Relaxed crystal structures

Gd3AuO6 (P-1), relaxed in PBE:
{"group": "P-1", "cell": {"a": 3.683, "b": 5.618, "c": 7.138, "alpha": 90.32, "beta": 102.45, "gamma": 91.17}, "sites": [["Gd", "1a", 0, 0, 0], ["Gd", "2i", 0.3914, 0.4711, 0.7356], ["Au", "1b", 0, 0, 0.5], ["O", "2i", 0.1227, 0.7966, 0.2894], ["O", "2i", 0.157, 0.3088, 0.3885], ["O", "2i", 0.4804, 0.7435, 0.9749]]}

GdLuO3 (R-3), relaxed in PBE:
{"group": "R-3", "cell": {"a": 5.79, "c": 15.215}, "sites": [["Gd", "6c", 0, 0, 0.3614], ["Lu", "6c", 0, 0, 0.1451], ["O", "18f", 0.2987, 0.0111, 0.2484]]}

Gd2PtHfO4 (P4/mmm), relaxed in PBE:
{"group": "P4/mmm", "cell": {"a": 3.711, "c": 8.827}, "sites": [["Hf", "1a", 0, 0, 0], ["Pt", "1b", 0, 0, 0.5], ["Gd", "2h", 0.5, 0.5, 0.2834], ["O", "4i", 0, 0.5, 0.1416]]}
